Relaxed structures: Hf3Tl on amorphous Al2O3

The learned potential PET-MAD made the oxide and the electrode by melting and quenching. DFT then relaxed the atoms toward forces of 0.1 eV/Å.

A periodic stack of oxide and electrode (Al58Hf38O87Tl13), relaxed in r2SCAN:
196
Lattice="10.5 0 0 0 10.5 0 0 0 26.4794" pbc="T T T"
O 7.294 8.074 0.14
O 9.796 9.851 0.067
Al 9.623 3.074 0.558
O 1.61 5.602 0.634
O 6.617 5.343 0.762
Al 10.483 6.072 0.811
O 4.024 1.223 1.076
O 8.827 1.602 1.328
O 0.869 2.901 1.316
O 3.748 4.172 1.334
O 6.118 2.79 1.439
O 2.274 9.256 1.395
Al 4.713 10.002 1.392
O 9.541 4.69 1.456
O 6.478 10.371 1.486
Al 9.709 0.079 1.731
Al 7.042 8.676 1.843
Al 7.138 1.443 1.876
O 5.257 8.249 1.938
O 0.038 7.427 2.014
Al 2.476 5.173 2.075
Al 4.369 2.653 2.158
O 0.642 0.706 2.504
Al 6.691 5.584 2.509
Al 1.607 8.065 2.513
O 8.71 9.311 2.505
O 2.823 6.84 2.743
O 7.543 7.146 2.733
Al 2.327 0.109 2.762
O 4.075 10.211 3.097
O 2.809 1.927 3.158
Al 1.025 2.524 3.157
Al 9.262 4.446 3.205
Al 4.455 7.34 3.232
O 7.536 4.286 3.339
Al 9.186 7.645 3.265
O 5.183 5.743 3.421
O 1.779 4.433 3.535
O 7.259 1.568 3.595
O 5.032 3.051 3.836
O 1.544 9.249 3.84
O 9.916 3.015 3.895
O 9.57 5.963 3.922
Al 6.803 3.088 4.473
Al 4.8 9.973 4.7
Al 4.625 4.579 4.828
O 4.517 8.227 4.754
O 9.826 8.131 4.932
O 9.51 0.338 5.002
Al 7.76 0.616 5.003
O 1.224 1.876 4.994
Al 2.97 2.011 5
Al 0.3 9.607 5.086
O 6.438 10.075 5.155
Al 2.091 4.947 5.301
Al 10.016 2.054 5.548
O 3.574 5.968 5.519
O 3.655 0.499 5.646
O 3.246 3.607 5.611
O 6.167 4.345 5.642
Al 9.879 6.441 5.574
O 7.935 2.272 5.842
O 0.789 5.662 6.133
Al 4.337 7.375 6.295
O 8.537 5.9 6.568
O 1.175 9.913 6.585
Al 6.872 5.262 6.938
O 5.855 6.789 6.99
Al 2.885 10.297 7.167
O 3.749 8.687 7.354
Hf 8.329 2.408 8.054
Hf 0.272 0.287 8.244
Hf 9.181 5.421 8.513
Tl 7.417 10.203 8.544
Tl 5.263 2.035 8.65
Hf 6.609 7.368 8.832
Tl 0.774 3.145 9.067
Tl 9.874 8.097 9.39
Hf 4.271 9.127 9.38
Hf 6.575 4.469 9.846
Hf 2.807 1.148 9.917
Hf 9.48 0.516 10.904
Hf 1.583 9.26 10.877
Hf 9.108 3.735 10.977
Hf 1.07 5.807 11.055
Hf 4.048 3.484 11.291
Hf 4.733 6.648 11.304
Tl 6.653 9.134 11.358
Hf 8.091 6.504 11.486
Hf 6.565 1.581 11.636
Hf 1.348 2.87 12.2
Hf 4.029 10.384 12.522
Tl 10.194 8.144 12.802
Hf 6.469 4.5 12.917
Tl 8.95 2.223 13.487
Hf 2.886 5.09 13.496
Hf 10.069 5.228 13.504
Hf 2.598 7.914 13.457
Hf 1.111 0.195 13.742
Hf 8.143 9.912 13.844
Hf 5.568 8.048 14.03
Hf 3.548 2.311 14.273
Hf 7.933 6.805 14.782
Hf 6.265 1.394 14.932
Hf 0.879 3.054 15.268
Hf 3.707 9.923 15.514
Tl 5.466 4.446 15.773
Tl 8.465 4.143 16.006
Tl 1.122 6.066 16.031
Hf 10.318 8.863 15.966
Hf 9.14 1.053 16.366
Tl 4.205 7.001 16.502
Hf 7.033 9.339 16.497
Hf 1.548 0.836 17.161
Hf 2.925 3.837 17.297
Tl 4.705 1.356 17.588
Tl 8.76 7.144 17.774
Hf 2.114 8.436 18.076
Hf 10.439 3.271 18.22
Hf 7.209 2.774 18.464
O 1.692 4.404 18.84
Hf 10.007 9.787 18.882
Al 8.453 5.121 19.47
O 3.337 8.265 19.73
O 6.744 4.48 19.753
Al 1.357 1.502 19.899
O 7.766 1.834 20.142
O 6.506 9.511 20.061
O 10.472 2.816 20.334
Al 2.087 5.169 20.317
O 5.854 7.106 20.311
Al 7.547 7.965 20.344
Al 4.955 8.663 20.282
O 1.409 6.796 20.549
Al 5.5 5.398 20.627
O 9.335 8.328 20.561
O 3.781 5.081 20.749
O 0.059 0.361 20.782
Al 6.729 0.59 20.865
O 9.475 5.355 21.01
Al 9.249 1.567 21.17
Al 10.271 6.978 21.229
Al 2.73 7.881 21.423
O 5.297 1.167 21.544
O 2.302 1.307 21.567
O 8.167 0.22 21.905
O 1.528 4.43 21.89
O 4.253 9.029 21.876
Al 10.29 4.027 22.003
O 1.492 8.891 22.149
Al 1.154 0.104 22.16
O 7.359 7.961 22.232
Al 3.879 1.645 22.365
O 5.909 5.345 22.442
O 9.718 2.446 22.627
Al 3.043 4.866 22.743
O 3.102 6.706 22.7
O 4.129 3.353 22.846
O 10.338 7.017 23.046
Al 7.99 9.421 23.058
Al 6.317 6.908 23.183
O 7.126 2.791 23.46
Al 5.737 3.859 23.467
Al 4.825 9.56 23.487
O 9.529 4.587 23.688
Al 0.615 8.515 23.705
O 0.465 10.37 23.743
O 6.5 10.085 23.797
O 3.932 0.606 23.86
O 5.043 7.836 24.036
Al 8.922 2.938 24.224
Al 9.182 6.202 24.228
Al 6.937 1.221 24.336
O 9.105 8.762 24.254
O 2.901 5.186 24.507
O 7.354 6.408 24.543
Al 3.426 6.944 24.53
O 8.636 1.072 24.655
O 2.031 8.242 24.906
Al 10.27 0.591 25.214
O 5.446 4.27 25.172
O 0.012 2.452 25.485
O 5.889 1.75 25.582
O 3.148 2.777 25.649
Al 4.205 1.236 25.692
O 8.246 3.472 25.898
Al 3.77 4.573 25.942
O 9.721 6.813 25.864
O 1.557 0.541 25.968
O 4.411 6.449 26.028
Al 8.886 8.43 25.961
Al 6.225 6.636 26.075
Al 2.425 9.51 26.131
O 4.163 9.836 26.071
Al 1.624 2.285 26.323
Al 6.557 3.615 26.41

A periodic stack of oxide and electrode (Al58Hf38O87Tl13), relaxed in r2SCAN:
196
Lattice="10.5 0 0 0 10.5 0 0 0 26.8628" pbc="T T T"
O 8.821 4.539 0.128
Al 2.739 5.842 0.123
O 6.125 3.271 0.221
Al 0.254 0.455 0.341
Al 5.708 1.574 0.352
O 3.923 1.27 0.501
O 3.463 4.116 0.501
O 6.098 5.742 0.508
O 1.633 9.839 0.638
Al 3.42 10.029 0.63
Al 2.739 2.561 0.77
O 1.006 5.723 0.94
Al 5.499 7.412 1.021
Al 0.843 7.654 0.998
Al 7.262 4.518 1.113
O 9.532 7.798 1.056
Al 10.007 4.977 1.376
O 3.78 6.796 1.352
O 4.767 9.226 1.461
O 6.178 1.032 1.967
O 10.233 1.005 1.962
O 7.989 9.469 2.225
O 8.657 5.699 2.353
Al 6.194 9.741 2.439
O 2.278 2.55 2.503
Al 8.4 7.547 2.534
O 6.518 7.583 2.51
O 10.151 3.668 2.585
O 7.358 3.649 2.652
O 1.422 7.858 2.677
Al 9.018 0.152 2.98
Al 0.575 2.224 2.972
Al 2.985 6.952 2.971
Al 6.503 2.233 3.219
O 2.632 5.238 3.271
Al 3.256 3.599 3.637
Al 8.812 4.354 3.699
O 8.013 1.339 3.84
O 4.876 2.84 3.923
O 9.219 7.526 4.093
O 5.786 9.547 4.092
O 10.09 9.898 4.102
O 4.061 7.492 4.3
Al 5.902 7.59 4.306
Al 0.422 8.295 4.402
O 6.489 5.95 4.584
O 0.608 1.791 4.664
Al 1.455 5.309 4.676
O 10.232 4.964 4.811
O 1.643 7.009 5.014
O 8.068 3.541 5.245
O 2.315 3.839 5.182
O 1.79 9.549 5.226
Al 0.167 0.22 5.578
Al 7.976 1.744 5.597
Al 2.973 8.158 5.645
O 6.25 1.224 5.752
Al 4.959 2.482 5.785
Al 8.524 7.522 5.782
O 6.933 8.289 5.76
Al 6.892 4.888 5.871
Al 5.919 9.845 5.883
O 3.38 1.737 6.044
Al 1.573 2.486 6.106
O 4.157 9.503 6.147
O 10.077 8.364 6.27
Al 2.806 0.103 6.414
O 9.09 0.683 6.446
O 5.616 3.899 6.477
O 8.345 5.848 6.493
Al 9.855 4.874 6.607
O 1.245 0.838 6.918
O 0.208 3.337 6.99
O 0.502 5.973 7.414
O 2.41 8.022 7.383
Al 0.552 7.816 7.693
Hf 8.895 10.415 8.527
Tl 5.782 9.927 8.814
Hf 0.125 2.707 8.977
Tl 6.213 5.075 9.232
Tl 3.35 2.698 9.433
Hf 0.827 5.549 9.382
Tl 7.94 7.444 9.426
Hf 2.98 8.213 9.372
Tl 1.645 0.226 10.053
Hf 6.88 2.031 10.091
Hf 10.484 8.366 10.437
Tl 3.403 5.621 10.767
Hf 9.024 4.31 10.956
Hf 9.499 1.325 11.253
Hf 4.614 0.076 11.423
Hf 7.588 9.777 11.426
Hf 5.396 7.688 11.776
Hf 1.132 3.436 12.048
Tl 6.359 4.704 12.268
Hf 4.117 2.813 12.476
Tl 0.624 6.231 12.625
Hf 8.233 7.014 12.597
Hf 2.685 8.432 12.822
Hf 1.975 0.779 12.992
Hf 7.105 1.937 13.15
Hf 10.121 9.179 13.159
Hf 3.709 5.456 13.707
Hf 9.447 4.145 14.236
Hf 4.487 0.295 14.471
Hf 9.815 1.217 14.482
Hf 7.38 9.518 14.452
Hf 4.89 7.795 14.894
Hf 1.932 3.152 15.04
Hf 6.962 5.534 15.161
Tl 4.978 3.134 15.267
Hf 1.779 6.707 15.54
Hf 9.25 7.44 15.503
Hf 1.48 9.705 15.496
Hf 7.643 2.323 16.172
Hf 4.422 5.693 16.869
Tl 9.055 10.132 16.998
Hf 9.837 5.137 17.151
Tl 2.801 1.042 17.324
Tl 5.97 10.43 17.347
Hf 0.078 2.171 17.534
Hf 3.55 8.524 17.535
Hf 6.624 7.555 17.692
Hf 0.431 7.874 17.896
Hf 1.986 4.617 17.955
Tl 7.267 4.529 18.145
Hf 5.045 2.618 18.247
Al 9.835 0.175 19.476
O 3.017 8.292 19.515
O 0.052 1.832 19.667
O 6.471 7.185 19.784
O 0.213 9.065 19.867
O 1.884 4.736 20.012
Al 4.618 7.345 20.01
O 5.351 2.719 20.28
Al 5.777 4.531 20.329
Al 0.337 5.765 20.294
O 4.361 5.582 20.65
Al 1.751 8.676 20.657
O 9.319 6.809 20.783
O 8.759 10.304 20.797
Al 7.577 6.593 21.023
Al 9.24 8.617 21.201
Al 0.371 2.639 21.253
Al 3.07 4.384 21.316
O 1.439 7.046 21.27
O 4.75 8.535 21.445
O 6.513 0.325 21.662
O 2.082 2.8 21.694
O 10.359 4.38 21.672
O 6.834 5.128 21.74
Al 5.538 1.81 21.88
O 2.098 9.845 21.934
O 7.627 8.097 21.987
Al 6.283 9.177 22.196
Al 8.202 0.886 22.251
O 10.071 1.409 22.318
O 4.379 3.399 22.476
O 4.163 0.81 22.639
O 7.106 2.492 22.609
O 10.196 8.984 22.605
Al 3.784 9.472 22.677
O 2.801 5.289 22.887
Al 1.968 6.795 22.909
Al 3.031 2.091 23.017
Al 0.68 10.467 23.037
Al 6.951 4.135 23.247
Al 10.17 4.922 23.341
O 0.381 6.521 23.7
O 2.915 8.088 23.655
O 8.203 0.04 23.797
O 5.411 9.226 23.751
O 1.637 1.223 23.889
Al 3.958 4.514 24.009
O 8.509 4.617 23.985
Al 10.123 8.132 24.138
O 5.711 4.379 24.547
O 3.036 3.086 24.611
O 0.276 3.876 24.718
O 0.83 9.378 24.701
Al 1.404 2.551 25.006
O 8.872 7.742 25.184
Al 2.348 8.65 25.243
Al 8.148 0.653 25.376
Al 9.114 3.774 25.441
O 3.798 5.623 25.516
Al 5.611 9.43 25.455
O 8.827 2.155 25.713
O 3.834 9.436 25.867
O 6.388 0.503 25.968
Al 5.111 4.617 26.334
O 1.891 7.428 26.407
O 9.204 10.205 26.545
O 6.582 8.38 26.614
Al 8.472 8.527 26.626
O 1.261 1.99 26.707

A periodic stack of oxide and electrode (Al58Hf38O87Tl13), relaxed in r2SCAN:
196
Lattice="10.5 0 0 0 10.5 0 0 0 27.3816" pbc="T T T"
O 4.826 2.37 0.136
O 4.145 5.228 0.154
Al 6.125 8.593 0.194
O 6.982 4.125 0.323
O 5.886 10.262 0.304
O 0.626 1.654 0.481
Al 0.866 3.407 0.536
Al 5.317 4.016 0.658
O 7.81 8.178 0.663
O 4.785 7.639 0.841
Al 2.596 5.274 1.021
Al 5.861 1.229 1.138
O 0.636 9.621 1.066
O 9.885 3.946 1.349
Al 8.146 3.432 1.365
O 7.593 1.704 1.624
O 2.367 3.611 1.606
Al 0.463 7.931 1.753
Al 0.916 0.621 1.941
O 1.765 6.601 1.857
O 5.066 4.022 2.45
O 9.451 6.889 2.414
Al 7.873 7.737 2.461
O 2.487 0.975 2.592
O 4.888 1.409 2.62
Al 4.761 7.454 2.59
Al 3.499 2.687 2.688
Al 9.702 5.14 2.742
O 6.407 6.693 2.71
Al 8.324 0.646 2.888
O 8.049 4.426 2.881
O 10.109 0.869 3.099
O 7.75 9.441 3.095
Al 3.883 0.068 3.246
O 4.546 9.022 3.189
Al 6.389 4.968 3.284
O 3.706 6.387 3.579
O 0.903 8.239 3.594
Al 1.776 6.611 3.691
O 0.663 4.998 3.778
O 2.768 3.016 4.343
O 8.035 1.377 4.443
O 3.858 0.336 4.981
Al 10.027 0.961 4.967
Al 1.188 3.706 4.999
O 6.496 5.013 5.012
O 7.681 7.533 4.985
Al 7.677 9.248 4.972
Al 0.332 8.919 5.241
O 9.294 9.845 5.222
Al 3.791 6.414 5.385
O 2.059 6.621 5.43
O 10.291 2.654 5.476
Al 3.62 1.99 5.579
O 5.292 2.52 5.643
O 1.054 0.053 5.705
Al 6.814 1.575 5.671
O 6.389 10.254 5.781
Al 7.757 6.06 5.88
O 4.668 7.809 6.022
Al 4.685 9.606 6.052
O 9.315 5.244 6.155
O 10.396 7.694 6.333
Al 5.915 4.052 6.501
O 4.251 5.084 6.506
O 7.538 2.947 6.566
O 1.375 4.487 6.56
Al 0.665 6.178 6.641
Al 9.223 3.554 6.783
O 2.577 2.116 6.952
Al 1.932 0.406 7.353
O 6.764 5.572 7.367
O 3.592 10.025 7.37
Hf 5.04 6.779 7.951
Hf 2.831 4.159 8.058
Tl 8.902 8.299 8.497
Tl 1.736 6.862 9.089
Tl 5.398 2.998 9.305
Hf 3.631 9.27 9.293
Hf 7.35 5.452 9.412
Tl 9.759 3.605 9.501
Tl 8.175 0.609 9.814
Tl 2.52 1.738 10.087
Hf 0.576 9.848 10.101
Hf 6.388 8.244 10.176
Hf 4.223 5.877 10.552
Hf 5.267 0.477 11.225
Hf 9.681 7.208 11.236
Hf 1.562 4.552 11.25
Hf 10.395 1.722 11.848
Hf 2.399 8.048 11.839
Hf 7.044 2.734 11.855
Tl 6.636 5.885 12.164
Hf 4.027 3.117 12.38
Hf 9.331 4.437 12.578
Hf 7.792 10.032 12.687
Hf 2.701 0.453 12.994
Hf 5.148 8.567 12.995
Hf 0.085 9.427 13.232
Hf 3.854 5.803 13.738
Hf 0.765 6.226 13.789
Hf 1.278 3.255 14.012
Hf 5.662 0.975 14.257
Hf 8.685 2.067 14.292
Hf 8.147 7.175 14.268
Hf 6.708 4.321 14.631
Hf 2.598 8.499 14.889
Hf 3.912 3.368 15.458
Hf 0.62 0.624 15.638
Hf 8.085 9.866 15.662
Hf 9.512 4.947 15.863
Hf 5.382 8.678 15.964
Hf 10.44 7.934 16.155
Hf 2.157 5.801 16.443
Tl 3.399 0.41 16.697
Hf 5.052 5.845 16.663
Hf 7.657 7.294 17.214
Tl 8.996 1.973 17.334
Tl 1.375 3.062 17.34
Tl 6.235 3.104 17.419
Hf 6.161 0.222 17.968
Hf 2.955 8.163 18.218
Tl 9.106 9.63 18.452
Tl 0.027 6.273 18.713
O 1.527 8.502 19.55
O 5.744 0.003 20.105
O 4.128 7.825 20.102
O 9.278 3.272 20.435
O 2.376 5.329 20.609
O 6.379 2.923 20.895
Al 7.859 3.98 20.917
O 7.732 5.791 20.944
Al 4.547 9.386 20.854
Al 1.404 9.483 20.934
O 3.001 10.347 20.938
O 1.243 2.447 20.978
Al 3.661 6.374 20.994
Al 9.229 6.846 21.026
O 0.119 0.182 21.145
Al 6.612 1.152 21.154
Al 10.023 1.981 21.305
O 3.594 2.801 21.386
O 8.293 0.962 21.509
Al 2.087 3.901 21.45
Al 2.547 1.399 21.576
O 5.077 5.353 21.621
O 8.57 8.366 21.551
Al 5.039 3.578 21.833
Al 9.118 9.941 21.849
Al 6.677 5.76 22.364
O 4.917 8.956 22.524
O 10.165 6.421 22.587
O 3.016 6.932 22.617
O 1.194 8.883 22.641
O 5.776 1.004 22.732
O 7.548 4.195 22.809
Al 1.281 7.158 23.024
O 10.142 2.621 23.068
O 1.992 1.041 23.228
O 2.095 3.998 23.287
O 6.196 6.942 23.532
O 9.518 10.195 23.582
O 5.009 3.529 23.666
Al 4.359 7.467 23.664
Al 8.751 3.338 23.896
Al 5.245 10.106 23.889
Al 0.792 10.287 23.875
Al 5.99 2.107 24.123
Al 1.26 2.491 24.1
Al 9.692 6.162 24.331
Al 3.5 4.276 24.426
O 6.947 9.641 24.528
O 7.735 1.942 24.583
O 0.88 6.641 24.71
Al 7.04 7.875 24.747
Al 8.413 0.221 24.849
O 4.07 8.91 24.772
O 9.336 4.599 24.901
O 4.032 5.957 24.89
O 4.947 1.031 25.05
O 0.443 1.325 25.184
O 8.682 7.444 25.206
O 2.83 2.931 25.435
O 1.159 9.398 25.39
Al 2.801 9.183 25.973
O 5.962 7.573 26.103
Al 3.765 1.622 26.234
O 9.225 10.083 26.346
Al 1.21 6.63 26.415
Al 0.591 0.254 26.615
Al 4.4 6.731 26.575
O 2.737 7.516 26.643
O 2.772 0.267 26.739
Al 9.094 8.341 26.776
O 1.392 4.976 27.094
O 10.469 7.433 27.365

A periodic stack of oxide and electrode (Al58Hf38O87Tl13), relaxed in r2SCAN:
196
Lattice="10.5 0 0 0 10.5 0 0 0 27.6206" pbc="T T T"
O 7.855 9.934 0.021
Al 3.536 1.456 0.187
O 4.433 2.999 0.206
Al 1.961 5.73 0.328
O 5.546 7.752 0.367
O 4.919 0.194 0.452
Al 9.148 5.538 0.465
Al 4.301 9.047 0.556
O 0.332 5.195 0.739
Al 6.018 3.469 0.831
O 8.556 3.851 0.795
Al 6.603 0.3 0.92
Al 9.546 9.831 0.909
O 8.082 6.702 1.031
O 9.691 1.064 1.179
O 6.941 1.999 1.182
O 2.106 7.288 1.188
O 0.907 9.601 1.417
Al 6.501 6.728 1.611
Al 1.044 1.06 1.671
O 5.654 5.04 1.744
Al 8.744 2.398 1.876
O 2.908 1.464 2.024
O 2.446 4.751 1.97
O 3.802 9.12 2.267
Al 0.707 4.505 2.361
O 9.134 9.086 2.455
O 6.502 9.962 2.501
O 0.257 2.803 2.611
Al 4.056 4.965 2.621
Al 2.771 7.755 2.737
O 4.058 6.614 3.238
O 6.736 7.459 3.272
Al 0.237 9.247 3.326
O 10.184 5.383 3.405
Al 4.942 9.877 3.426
O 0.673 0.458 3.454
Al 3.557 2.082 3.517
O 8.095 2.299 3.498
Al 7.716 9.057 3.503
O 4.391 3.681 3.813
O 5.011 1.102 3.904
O 1.499 8.053 3.912
Al 6.776 1.554 4.34
Al 0.46 2.01 4.284
Al 5.343 7.188 4.383
O 2.221 2.417 4.609
O 4.895 8.791 4.747
O 9.581 8.962 4.82
O 7.537 10.483 4.828
Al 9.864 5.11 5.053
O 2.18 5.502 5.154
O 5.556 5.697 5.375
O 0.252 3.603 5.516
Al 5.021 3.973 5.5
Al 1.515 7.065 5.496
O 10.123 1.261 5.743
O 6.397 2.756 5.683
Al 2.087 3.866 5.704
O 8.241 4.801 5.671
Al 9.059 10.404 5.74
O 10.306 6.608 5.948
O 7.543 7.474 6.155
Al 9.192 7.925 6.261
Al 7.017 5.899 6.372
O 3.678 3.726 6.63
Al 7.689 3.481 6.724
O 2.015 8.038 6.809
Al 0.137 2.374 7.095
O 9.075 9.438 7.24
O 6.634 4.648 7.609
O 9.059 3.039 7.658
O 10.297 1.057 8.488
Al 2.052 8.287 8.494
Hf 2.867 3.502 8.563
Tl 4.494 10.042 9.13
Hf 9.099 9.993 9.251
Hf 1.545 0.759 9.468
Tl 0.943 5.563 9.569
Hf 6.324 4.409 9.651
Hf 9.486 2.744 9.787
Tl 6.73 7.764 9.961
Hf 4.397 2.158 10.64
Hf 7.183 1.481 10.866
Hf 0.422 8.295 10.921
Tl 3.784 5.052 11.258
Hf 3.235 7.942 11.335
Hf 8.566 5.744 11.352
Hf 1.564 2.954 11.655
Hf 9.973 0.662 11.999
Hf 5.603 9.802 12.037
Tl 2.454 0.096 12.266
Hf 6.345 3.809 12.596
Hf 8.454 8.594 12.615
Hf 5.8 6.895 12.84
Hf 0.658 5.781 12.865
Hf 9.336 3.306 13.077
Hf 4.224 1.96 13.738
Hf 0.987 8.472 13.9
Hf 6.978 1.115 14.072
Hf 3.26 4.751 14.303
Hf 8.42 5.99 14.345
Hf 4.257 9.344 14.611
Hf 1.343 2.295 14.673
Tl 9.644 0.127 14.921
Hf 7.252 8.823 15.51
Hf 6.086 3.649 15.593
Tl 5.416 6.521 15.754
Hf 0.599 5.118 15.876
Tl 8.96 2.928 16.205
Hf 2.516 7.258 16.243
Hf 1.929 10.075 16.281
Hf 9.987 7.866 16.473
Hf 4.156 1.511 16.695
Hf 7.033 0.735 17.28
Hf 3.429 4.554 17.414
Hf 8.052 5.761 17.495
Hf 4.754 9.197 17.619
Tl 1.389 2.439 17.66
Tl 9.846 0.097 18.178
Tl 5.836 3.205 18.711
Tl 5.125 6.593 18.784
Hf 7.615 8.501 18.804
Al 0.595 6.854 18.884
O 8.792 4.776 18.951
Hf 2.088 9.964 19.312
Tl 5.404 0.345 20.016
O 1.071 8.257 19.984
Al 1.906 2.698 20.347
Al 9.799 4.422 20.27
O 0.628 5.603 20.3
O 0.091 2.844 20.613
O 2.996 4.09 20.716
O 2.276 0.991 20.779
O 7.948 8.269 20.842
Al 4.684 4.919 21.201
O 8.499 0.749 21.34
O 6.251 5.99 21.314
Al 9.233 2.243 21.63
O 8.571 3.967 21.553
Al 1.913 5.358 21.666
Al 1.058 8.364 21.743
O 3.556 6.158 21.927
O 2.661 9.127 21.913
Al 8.569 9.63 21.862
Al 3.401 0.476 22.163
Al 6.864 7.508 22.229
Al 7.202 4.843 22.257
O 5.755 3.809 22.47
O 10.274 9.345 22.483
O 1.215 6.846 22.609
O 1.389 3.929 22.694
Al 3.614 7.772 22.765
O 5.308 8.163 22.751
O 3.548 2.175 22.915
O 7.439 9.152 23.121
O 7.722 6.199 23.337
O 9.501 2.228 23.383
Al 5.2 2.469 23.582
O 4.149 10.312 23.64
Al 5.83 9.692 23.761
O 6.517 1.23 23.936
Al 0.119 3.526 23.929
Al 2.735 3.543 23.985
O 10.119 5.17 24.277
Al 10.439 9.418 24.293
Al 0.936 6.406 24.411
Al 8.258 1.369 24.466
O 2.429 5.326 24.484
O 3.088 7.928 24.486
O 10.11 7.687 24.632
Al 8.77 6.396 24.831
O 1.381 2.709 24.921
O 4.374 3.476 24.85
O 1.375 10.209 24.942
O 9.002 10.277 24.957
Al 3.484 9.676 25.267
O 5.382 9.13 25.462
O 5.03 6.209 25.629
Al 3.226 6.469 25.608
O 7.669 7.664 25.731
Al 1.725 1.234 25.836
O 8.498 2.445 25.752
O 3.449 0.896 26.007
Al 5.952 7.594 26.159
Al 8.551 9.086 26.248
Al 4.706 4.356 26.35
O 8.774 5.366 26.34
O 1.509 6.86 26.38
Al 8.087 3.779 26.648
O 6.397 4.126 26.845
O 3.322 5.239 27.013
O 3.006 8.982 26.986
O 10.102 8.844 27.107
Al 1.355 8.414 27.549
O 1.629 1.457 27.587
